Relaxed surfaces of Ca2O (Fm-3m)

Miller indices refer to the conventional cell with roughly a = 6.0 Å. A slab's termination, or an adsorbate's site, needn't be the most stable one. Unless it was free, the lattice is the bulk crystal's, which may come from another functional.

A (111) slab (10 Ca and 5 O atoms), relaxed in r2SCAN with the first 7 atoms held:
15
Lattice="4.2367 0 0 -2.1184 3.6691 0 0 0 30.5868" pbc="T T F"
O 0 2.446 11.834
Ca 2.118 1.223 12.699
Ca 0 2.446 14.429
O 2.118 1.223 15.293
Ca 0 0 16.158
Ca 2.118 1.223 17.888
O 0 0 18.753
Ca 2.118 1.223 7.163
O 0 0 8.533
Ca 0 2.446 9.263
Ca 0 0 10.941
Ca 0 2.446 19.646
Ca 0 0 21.324
O 0 2.446 22.054
Ca 2.118 1.223 23.423

A (111) slab (10 Ca and 5 O atoms), relaxed in r2SCAN with the first 7 atoms held:
15
Lattice="4.2367 0 0 -2.1184 3.6691 0 0 0 30.5868" pbc="T T F"
O 0 2.446 11.834
Ca 2.118 1.223 12.699
Ca 0 2.446 14.429
O 2.118 1.223 15.293
Ca 0 0 16.158
Ca 2.118 1.223 17.888
O 0 0 18.753
Ca 2.118 1.223 4.406
Ca 0 2.446 7.904
O 0 0 8.476
Ca 0 0 10.613
Ca 0 2.446 19.974
O 0 2.446 22.111
Ca 0 0 22.682
Ca 2.118 1.223 26.181

A (100) slab (10 Ca and 5 O atoms), relaxed in r2SCAN with the first 7 atoms held:
15
Lattice="4.2367 0 0 0 4.2367 0 0 0 29.9992" pbc="T T F"
O 0 0 12.004
Ca 2.118 0 13.502
Ca 0 2.118 13.502
O 2.118 2.118 15
Ca 2.118 0 16.498
Ca 0 2.118 16.498
O 0 0 17.995
Ca 0 2.118 5.712
O 2.118 2.118 6.459
Ca 2.118 0 7.423
Ca 0 2.118 10.586
Ca 0 2.118 19.413
Ca 2.118 0 22.576
O 2.118 2.118 23.54
Ca 0 2.118 24.288
